Relaxed surfaces of Cu4ZnCdGe2O8 (P1)

Miller indices refer to the conventional cell with roughly a = 6.7 Å, b = 5.5 Å, c = 5.2 Å, alpha = 90.0°, beta = 90.0°, gamma = 90.0°. A slab's termination, or an adsorbate's site, needn't be the most stable one. Unless it was free, the lattice is the bulk crystal's, which may come from another functional.

A (101) slab (3 Cd, 12 Cu, 6 Ge, 24 O and 3 Zn atoms), relaxed in r2SCAN with the first 16 atoms held:
48
Lattice="5.6215 0 0 -0.1302 8.6682 0 0 0 25.7353" pbc="T T F"
Cu 1.265 2.599 11.156
O 0.629 6.625 11.63
O 4.658 2.023 11.749
Cu 2.049 7.921 11.913
Cu 3.465 3.544 12.113
O 1.563 4.08 12.405
O 3.81 8.041 12.684
Ge 0.722 5.506 12.999
Ge 4.835 0.843 13.077
O 0.894 0.488 13.395
O 4.738 5.119 13.601
Cd 1.993 2.298 13.971
Zn 3.62 6.658 14.087
O 1.722 6.141 14.334
O 4.074 1.518 14.544
Cu 4.395 3.45 14.58
O 0.611 1.547 7.703
O 4.421 5.322 7.7
Cu 0.225 6.457 7.828
Cu 3.099 6.61 7.968
Cu 2.07 2.583 8.092
O 1.572 7.621 8.224
O 3.762 2.789 8.808
Ge 0.865 0.39 8.941
Ge 4.686 4.218 9.098
O 0.747 3.917 9.462
O 4.807 8.523 9.628
Cd 1.875 5.679 10.05
Zn 3.752 1.312 10.07
O 1.848 0.857 10.395
Cu 4.39 6.85 10.434
O 3.956 4.975 10.568
Cu 1.147 7.875 15.067
O 0.767 3.134 15.696
O 4.643 7.335 15.671
Cu 3.463 0.108 15.949
Cu 2.062 4.576 15.872
O 1.614 0.546 16.523
O 3.817 4.838 16.726
Ge 1.041 2.125 17.134
Ge 4.838 6.226 17.062
O 0.842 5.742 17.394
Zn 3.76 3.224 17.702
Cd 2.046 7.405 17.839
O 5.097 1.913 17.936
Cu 4.637 0.18 18.27
O 2.14 2.628 18.353
O 4.13 7.072 18.483
